Relaxed point defects in SeTe3Zn4 (I-42m)

Each is one defect in a periodic cell, named by the atoms that it adds and removes. Nearby atoms may have rearranged, and its site needn't be the most stable one. Unless it was free, the lattice is the bulk crystal's, which may come from another functional.

Te in place of one Zn atom (Se6Te19Zn23, charge +1, atomic moments summing to 0.6 μB), relaxed in r2SCAN+rVV10:
48
Lattice="2.9864 -8.9593 -5.9655 2.9864 8.9593 -5.9655 8.9593 -2.9864 5.9655" pbc="T T T"
Te 5.983 -2.962 -8.962
Te 9.218 -0.094 -8.757
Te 5.884 3.24 -8.773
Zn 4.43 -4.379 -7.389
Zn 7.552 -1.609 -7.367
Zn 4.377 1.592 -7.346
Te 6.042 -5.905 -5.963
Se 3.029 -2.927 -5.988
Te 6.005 0.024 -6
Te 5.922 6.013 -5.96
Se 8.994 -2.994 -5.947
Zn 13.41 -4.511 -4.563
Zn 7.593 -4.384 -4.489
Zn 10.401 -1.559 -4.524
Zn 4.443 -1.523 -4.532
Zn 7.54 1.571 -4.53
Zn 4.389 4.406 -4.52
Te 4.027 -7.928 -4.235
Te 8.906 5.941 -3.052
Te 9.012 -5.956 -2.97
Te 11.997 -2.954 -3.003
Te 6.005 -2.947 -2.989
Te 3.007 0.025 -2.999
Te 8.979 0.006 -3.01
Te 5.959 2.988 -2.998
Zn 10.453 -10.504 -1.589
Zn 1.457 -1.492 -1.595
Zn 10.562 -4.496 -1.452
Zn 7.428 -1.389 -1.448
Zn 4.558 1.427 -1.427
Zn 10.523 1.412 -1.446
Zn 7.376 4.542 -1.447
Zn 7.522 -7.282 -1.328
Zn 4.664 -4.423 -1.335
Se 11.668 5.684 -0.341
Te 9.029 -8.988 0.006
Se 5.985 -5.954 0.023
Te 8.977 -2.962 -0.015
Se 5.984 0.004 -0.018
Se 11.916 0.017 0.022
Te 8.894 2.92 -0.04
Zn 10.541 -7.321 1.322
Zn 4.586 -1.439 1.336
Zn 7.423 -4.521 1.414
Zn 10.512 -1.412 1.446
Zn 7.382 1.388 1.45
Te 8.94 -6.021 2.912
Te 8.984 0.023 2.993

Zn in place of one Se atom (Se5Te18Zn25, charge +2), loosely relaxed in r2SCAN+rVV10:
48
Lattice="2.9864 -8.9593 -5.9655 2.9864 8.9593 -5.9655 8.9593 -2.9864 5.9655" pbc="T T T"
Te 6 -2.988 -8.956
Te 9.003 -0.043 -8.905
Te 5.92 3.027 -8.894
Zn 4.383 -4.356 -7.398
Zn 7.513 -1.553 -7.365
Zn 4.404 1.526 -7.369
Te 6.007 -5.92 -6.022
Se 8.962 -2.974 -5.97
Se 2.991 -2.945 -5.976
Te 5.972 0.001 -5.954
Se 8.948 2.969 -5.983
Te 11.962 -0.014 -5.92
Te 5.936 5.95 -5.92
Zn 7.553 -4.374 -4.53
Zn 4.422 -1.562 -4.527
Zn 10.343 -1.567 -4.519
Zn 7.54 1.565 -4.538
Zn 4.377 4.346 -4.518
Zn 13.299 -4.597 -4.364
Zn 4.782 -7.15 -4.166
Te 8.958 -5.964 -2.987
Te 5.962 -2.989 -2.983
Te 11.924 -2.955 -2.983
Te 2.994 0.028 -2.992
Te 8.943 -0.005 -2.992
Te 11.894 2.928 -3.024
Te 5.961 2.96 -2.993
Te 8.901 5.917 -3.036
Zn 1.619 -1.645 -1.66
Zn 10.328 -10.355 -1.646
Zn 7.394 -1.43 -1.46
Zn 7.436 -7.388 -1.412
Zn 4.56 -4.524 -1.41
Zn 10.508 -4.54 -1.442
Zn 10.522 1.344 -1.431
Zn 4.572 1.403 -1.427
Zn 7.323 4.539 -1.442
Zn 11.269 5.28 -0.699
Te 8.949 -2.984 -0.017
Se 5.98 -0.014 -0.014
Se 11.942 -0.031 0
Te 8.916 2.937 -0.045
Zn 10.589 -7.386 1.374
Zn 7.392 -4.559 1.367
Zn 4.529 -1.384 1.365
Zn 10.51 -1.447 1.4
Zn 7.344 1.377 1.479
Te 9.004 0.002 2.976

Zn in place of one Se atom (Se5Te18Zn25, charge -4), relaxed in r2SCAN+rVV10:
48
Lattice="2.9864 -8.9593 -5.9655 2.9864 8.9593 -5.9655 8.9593 -2.9864 5.9655" pbc="T T T"
Te 6.001 -3.034 -8.826
Zn 4.463 -4.52 -7.352
Zn 7.682 -1.566 -7.435
Zn 4.416 1.668 -7.423
Te 5.977 5.872 -6.055
Se 2.986 -3.052 -5.951
Te 6.015 0 -6.006
Te 11.885 0.021 -6.003
Se 8.953 2.98 -5.962
Te 5.925 -6.102 -5.873
Se 9.042 -2.972 -5.931
Zn 3.631 -8.265 -5.363
Zn 7.537 -4.458 -4.647
Zn 4.438 -1.58 -4.592
Zn 10.455 -1.55 -4.477
Zn 7.534 1.565 -4.527
Zn 4.404 4.455 -4.517
Zn 14.034 -3.918 -4.268
Te 5.835 -8.884 -3.094
Te 3.05 -6.122 -3.102
Te 3.037 -0.007 -3.072
Te 8.931 -6.002 -2.986
Te 5.976 -3.036 -3.019
Te 6.016 3.037 -2.968
Te 11.907 -3.005 -2.855
Te 8.969 0.021 -2.942
Zn 7.301 -7.479 -1.489
Zn 4.481 -4.673 -1.508
Zn 7.345 -1.424 -1.451
Zn 4.512 1.481 -1.473
Zn 10.487 -4.606 -1.383
Zn 10.524 1.569 -1.428
Zn 7.539 4.616 -1.45
Zn 10.911 -10.419 -1.085
Zn 1.567 -0.997 -1.025
Zn 11.14 5.14 -0.699
Te 8.909 -2.99 0.018
Se 5.866 -0.049 -0.041
Se 11.924 0.047 0.01
Te 8.977 3.058 0.105
Zn 7.33 1.428 1.292
Zn 10.509 -1.4 1.446
Zn 10.47 -7.487 1.506
Zn 7.342 -4.57 1.525
Zn 4.389 -1.483 1.453
Te 8.929 0.071 2.907
Te 9.044 -5.917 2.988
Te 6.006 -2.843 2.958

Zn in place of one Se atom (Se5Te18Zn25, charge -3, atomic moments summing to 0.5 μB), loosely relaxed in r2SCAN+rVV10:
48
Lattice="2.9864 -8.9593 -5.9655 2.9864 8.9593 -5.9655 8.9593 -2.9864 5.9655" pbc="T T T"
Te 8.903 -0.032 -8.977
Te 5.974 -3.083 -8.812
Zn 7.625 -1.63 -7.398
Zn 4.417 1.635 -7.422
Zn 4.444 -4.556 -7.306
Te 6.013 -0.011 -5.995
Se 8.942 2.961 -5.988
Se 9.027 -2.998 -5.918
Te 5.931 -6.123 -5.847
Zn 3.862 -8.471 -4.799
Zn 7.53 -4.473 -4.614
Zn 4.439 -1.61 -4.593
Zn 10.43 -1.542 -4.49
Zn 7.536 1.561 -4.523
Zn 4.405 4.472 -4.542
Zn 13.837 -4.112 -4.277
Te 3.027 -6.143 -3.14
Te 3.081 0.045 -3.115
Te 8.939 -6.016 -2.981
Te 5.979 -3.036 -3.016
Te 6.02 3.058 -2.994
Te 11.879 -3.002 -2.855
Te 8.983 0.038 -2.943
Zn 10.522 -10.549 -1.537
Zn 4.49 -4.681 -1.541
Zn 7.361 -1.421 -1.468
Zn 4.538 1.521 -1.487
Zn 7.346 -7.462 -1.45
Zn 10.474 -4.608 -1.376
Zn 10.549 1.581 -1.439
Zn 7.511 4.611 -1.445
Zn 1.779 -0.66 -0.924
Zn 11.367 5.441 -0.552
Te 2.909 -3.074 -0.203
Se 5.899 -0.009 -0.064
Te 8.948 -8.958 -0.026
Se 11.934 -6.038 0.021
Te 8.906 -2.988 0.014
Se 11.934 0.046 -0.013
Te 9.018 3.1 0.095
Zn 4.354 -1.477 1.281
Zn 7.373 1.453 1.306
Zn 10.504 -1.388 1.416
Zn 10.448 -7.416 1.544
Zn 7.358 -4.61 1.485
Te 5.863 -2.91 2.8
Te 8.927 0.052 2.914
Te 9.038 -5.815 3.056

Zn in place of one Te atom (Se6Te17Zn25, charge +2), relaxed in r2SCAN+rVV10:
48
Lattice="2.9864 -8.9593 -5.9655 2.9864 8.9593 -5.9655 8.9593 -2.9864 5.9655" pbc="T T T"
Zn 5.572 2.604 -9.305
Te 5.97 -2.984 -8.951
Te 8.922 0.03 -8.906
Zn 4.393 -4.411 -7.451
Zn 7.529 -1.6 -7.396
Zn 4.239 1.402 -7.218
Te 5.952 -5.937 -5.971
Se 3.021 -2.978 -5.98
Se 8.953 -2.989 -5.964
Te 11.948 -0.051 -6.012
Te 6.005 0.016 -5.964
Se 8.995 2.941 -5.917
Te 5.932 5.955 -5.935
Zn 4.536 -7.676 -4.706
Zn 13.523 -4.447 -4.557
Zn 7.558 -4.418 -4.526
Zn 4.378 -1.527 -4.514
Zn 10.335 -1.549 -4.534
Zn 7.511 1.586 -4.47
Zn 4.391 4.373 -4.476
Te 8.992 -5.956 -3
Te 5.949 -3.003 -3.02
Te 11.962 -2.97 -3.038
Te 2.983 0.03 -2.984
Te 8.926 -0.023 -2.982
Te 11.981 2.914 -2.953
Te 8.952 5.957 -3
Te 5.958 2.992 -2.945
Zn 10.557 -10.549 -1.504
Zn 7.423 -7.346 -1.476
Zn 1.465 -1.438 -1.486
Zn 10.529 -4.537 -1.433
Zn 7.368 -1.43 -1.423
Zn 4.553 1.414 -1.413
Zn 10.464 1.394 -1.444
Zn 7.395 4.563 -1.433
Zn 4.825 -4.307 -1.133
Te 8.964 -2.989 -0.007
Se 5.953 -0.008 0.012
Se 11.934 0.026 -0.005
Te 8.954 2.989 -0.014
Zn 10.388 -7.267 1.23
Zn 10.508 -1.416 1.429
Zn 7.393 1.418 1.413
Zn 7.442 -4.558 1.464
Zn 4.537 -1.402 1.452
Te 8.954 0.005 2.953
Se 8.955 -3.02 5.927

Zn in place of one Te atom (Se6Te17Zn25, charge -2), relaxed in r2SCAN+rVV10:
48
Lattice="2.9864 -8.9593 -5.9655 2.9864 8.9593 -5.9655 8.9593 -2.9864 5.9655" pbc="T T T"
Te 8.907 -0.08 -8.887
Te 5.92 2.906 -8.867
Te 6.062 -2.894 -8.785
Zn 4.418 -4.417 -7.454
Zn 7.58 -1.467 -6.844
Zn 4.534 1.623 -6.802
Te 5.945 -6.033 -5.989
Zn 5.929 -0.069 -5.968
Te 5.968 5.952 -5.983
Se 9.07 -3.14 -5.882
Te 11.877 -0.069 -5.94
Zn 7.445 1.548 -5.162
Zn 4.361 -1.532 -5.029
Zn 4.388 -7.57 -4.474
Zn 7.477 -4.437 -4.522
Zn 13.528 -4.414 -4.416
Zn 10.386 -1.657 -4.397
Zn 4.37 4.469 -4.422
Te 5.883 -2.903 -3.145
Te 3.002 -0.082 -3.079
Te 8.868 0.076 -3.132
Te 6.016 2.903 -3.101
Te 8.959 -6.006 -3.03
Te 11.937 2.98 -2.994
Te 12.072 -2.902 -2.826
Zn 4.572 -4.507 -1.563
Zn 7.379 -1.406 -1.572
Zn 7.402 -7.433 -1.496
Zn 10.549 -4.555 -1.516
Zn 1.437 -1.406 -1.453
Zn 4.533 1.41 -1.539
Zn 10.426 1.412 -1.505
Zn 7.377 4.454 -1.503
Zn 10.496 -10.55 -1.408
Se 11.796 -6.132 -0.075
Se 6.093 -5.845 -0.124
Te 8.978 -2.941 -0.092
Se 5.96 -0.015 -0.056
Te 8.987 3.009 0.028
Se 11.927 5.943 0.015
Se 11.828 0.148 0.09
Zn 7.458 -4.492 1.405
Zn 4.512 -1.389 1.42
Zn 10.52 -1.432 1.45
Zn 7.395 1.399 1.374
Zn 10.487 -7.509 1.476
Te 5.96 -2.999 2.958
Te 8.92 -0.033 2.977

Zn in place of one Te atom (Se6Te17Zn25, charge -4), relaxed in r2SCAN+rVV10:
48
Lattice="2.9864 -8.9593 -5.9655 2.9864 8.9593 -5.9655 8.9593 -2.9864 5.9655" pbc="T T T"
Te 8.96 -0.056 -8.985
Te 6.049 -2.941 -8.92
Zn 4.424 -4.33 -7.426
Zn 7.48 -1.386 -7.053
Zn 4.576 1.561 -7.086
Zn 5.797 -0.127 -6.176
Te 5.949 -5.987 -5.981
Se 8.96 -3.079 -5.968
Te 11.868 -0.043 -5.96
Te 5.984 5.935 -5.961
Se 14.875 -2.986 -5.937
Zn 7.242 1.247 -5.007
Zn 4.574 -1.41 -4.728
Zn 4.378 -7.529 -4.482
Zn 7.495 -4.401 -4.521
Zn 10.273 -1.642 -4.479
Zn 4.368 4.375 -4.463
Zn 13.473 -4.413 -4.441
Te 8.898 0.07 -3.057
Te 6.041 2.917 -3.062
Te 8.972 -5.968 -2.996
Te 2.943 -5.94 -2.996
Te 5.937 -2.992 -2.971
Te 11.975 -2.873 -2.97
Te 11.941 2.964 -2.979
Te 8.944 5.939 -3.014
Te 2.973 -0.058 -2.948
Zn 7.371 -7.408 -1.488
Zn 10.6 -4.509 -1.497
Zn 7.458 -1.427 -1.521
Zn 10.47 1.35 -1.457
Zn 4.562 1.459 -1.508
Zn 7.324 4.481 -1.459
Zn 10.469 -10.533 -1.43
Zn 4.617 -4.614 -1.436
Zn 1.404 -1.421 -1.393
Se 6.026 0.011 -0.06
Se 6.022 -6.014 0.008
Se 11.894 -5.983 -0.029
Te 9.004 -2.964 -0.016
Se 11.885 0.05 0.031
Te 8.976 2.999 0.003
Zn 10.521 -7.409 1.364
Zn 7.424 -4.569 1.385
Zn 4.573 -1.38 1.377
Zn 7.404 1.426 1.416
Zn 10.576 -1.428 1.469
Te 8.951 -0.007 2.999

Zn in place of one Te atom (Se6Te17Zn25, charge +1, atomic moments summing to 0.5 μB), relaxed in r2SCAN+rVV10:
48
Lattice="2.9864 -8.9593 -5.9655 2.9864 8.9593 -5.9655 8.9593 -2.9864 5.9655" pbc="T T T"
Zn 5.72 2.75 -9.082
Te 5.979 -2.959 -8.954
Zn 4.423 -4.402 -7.458
Zn 7.535 -1.545 -7.406
Zn 4.426 1.666 -7.286
Te 5.994 -5.951 -6.033
Se 3.018 -2.983 -6.01
Se 8.952 -2.971 -5.979
Te 11.92 -0.06 -6.008
Te 5.966 -0.007 -5.953
Se 8.989 2.902 -5.932
Te 5.914 5.94 -5.939
Zn 4.335 -7.425 -4.695
Zn 7.552 -4.426 -4.57
Zn 13.509 -4.399 -4.532
Zn 4.376 -1.557 -4.528
Zn 10.36 -1.592 -4.503
Zn 7.516 1.517 -4.491
Zn 4.365 4.367 -4.47
Te 5.856 -8.857 -3.026
Te 8.984 -5.948 -3.004
Te 5.928 -3.051 -3.02
Te 12.011 -2.918 -2.967
Te 2.975 -0.007 -2.987
Te 8.936 -0.048 -2.955
Te 12.032 2.846 -2.993
Te 5.976 2.973 -2.973
Te 8.94 5.942 -3.027
Zn 10.517 -10.573 -1.483
Zn 7.411 -7.395 -1.509
Zn 10.548 -4.51 -1.461
Zn 1.431 -1.452 -1.485
Zn 4.57 1.385 -1.451
Zn 7.353 -1.466 -1.425
Zn 10.497 1.387 -1.421
Zn 7.388 4.557 -1.435
Zn 4.774 -4.368 -1.145
Te 8.947 -3.017 0.003
Se 5.953 -0.024 0.011
Te 8.963 2.999 -0.009
Se 11.884 0.004 0.065
Zn 10.537 -7.418 1.238
Zn 7.393 1.42 1.415
Zn 7.446 -4.615 1.462
Zn 4.496 -1.394 1.45
Zn 10.473 -1.439 1.463
Te 8.929 0.002 2.985
Se 8.949 -3.02 5.913

Zn in place of one Te atom (Se6Te17Zn25, charge -1, atomic moments summing to 0.5 μB), loosely relaxed in r2SCAN+rVV10:
48
Lattice="2.9864 -8.9593 -5.9655 2.9864 8.9593 -5.9655 8.9593 -2.9864 5.9655" pbc="T T T"
Te 8.974 -0.035 -8.937
Te 6.078 -2.897 -8.793
Te 5.899 2.809 -8.759
Zn 4.414 -4.385 -7.43
Zn 7.675 -1.409 -7.056
Zn 4.264 1.343 -6.943
Te 5.936 -6.003 -5.98
Se 2.982 8.937 -5.95
Se 9.048 -3.094 -5.942
Zn 6.026 -0.034 -5.947
Te 11.912 -0.038 -5.938
Zn 4.197 -1.301 -5.004
Zn 7.672 1.421 -4.98
Zn 4.375 -7.545 -4.472
Zn 7.455 -4.369 -4.55
Zn 13.563 -4.446 -4.464
Zn 10.398 -1.644 -4.47
Zn 4.426 4.448 -4.426
Te 5.835 -2.823 -3.213
Te 8.912 -5.96 -3.05
Te 6.043 2.857 -3.125
Te 2.927 -0.005 -3.031
Te 8.95 0.013 -3.049
Te 11.951 2.959 -2.983
Te 8.963 5.953 -2.997
Te 11.991 -3.013 -2.911
Zn 4.563 -4.496 -1.59
Zn 7.342 -1.439 -1.559
Zn 7.421 -7.396 -1.474
Zn 10.483 -4.599 -1.479
Zn 4.533 1.434 -1.521
Zn 10.492 1.401 -1.452
Zn 7.385 4.442 -1.521
Zn 10.504 -10.543 -1.409
Zn 1.425 -1.434 -1.436
Se 6.075 -5.847 -0.119
Te 8.957 -2.945 -0.071
Se 5.961 -0.002 -0.063
Se 11.817 -6.089 -0.025
Te 3 -3.005 -0.016
Te 8.99 2.99 0.016
Se 11.883 0.082 0.105
Zn 7.456 -4.519 1.418
Zn 4.563 -1.416 1.403
Zn 7.358 1.433 1.381
Zn 10.531 -7.539 1.54
Zn 10.445 -1.377 1.468
Te 8.885 0.031 2.997

Zn in place of one Te atom (Se6Te17Zn25, charge -3, atomic moments summing to 0.5 μB), relaxed in r2SCAN+rVV10:
48
Lattice="2.9864 -8.9593 -5.9655 2.9864 8.9593 -5.9655 8.9593 -2.9864 5.9655" pbc="T T T"
Te 8.927 -0.087 -8.936
Te 5.926 2.951 -8.906
Te 6.048 -2.916 -8.844
Zn 4.416 -4.396 -7.456
Zn 7.527 -1.45 -6.933
Zn 4.587 1.568 -6.883
Te 5.938 -6.021 -5.99
Zn 5.934 -0.084 -5.982
Te 5.979 5.945 -5.979
Se 9.032 -3.112 -5.903
Se 14.888 -3.012 -5.944
Te 11.873 -0.059 -5.946
Zn 7.38 1.493 -5.073
Zn 4.408 -1.485 -4.954
Zn 4.379 -7.562 -4.476
Zn 7.471 -4.417 -4.527
Zn 13.49 -4.412 -4.414
Zn 10.35 -1.652 -4.413
Zn 4.37 4.44 -4.436
Te 5.887 -2.932 -3.089
Te 8.892 0.088 -3.095
Te 6.024 2.93 -3.063
Te 8.953 -5.997 -3.023
Te 2.984 -0.072 -3.033
Te 11.941 2.978 -2.99
Te 8.945 5.944 -3.011
Te 12.039 -2.885 -2.868
Zn 7.398 -1.408 -1.578
Zn 7.379 -7.441 -1.499
Zn 4.599 -4.543 -1.525
Zn 10.559 -4.538 -1.518
Zn 4.539 1.427 -1.531
Zn 10.467 1.378 -1.478
Zn 7.356 4.473 -1.466
Zn 10.477 -10.549 -1.417
Zn 1.426 -1.406 -1.432
Se 11.824 -6.082 -0.072
Se 6.071 -5.909 -0.076
Te 8.978 -2.944 -0.075
Se 5.988 -0.005 -0.064
Te 8.994 3.004 0.012
Se 11.868 0.098 0.072
Zn 10.505 -7.473 1.438
Zn 7.451 -4.521 1.396
Zn 4.544 -1.388 1.399
Zn 10.535 -1.433 1.45
Zn 7.4 1.416 1.381
Te 8.92 -0.029 2.979
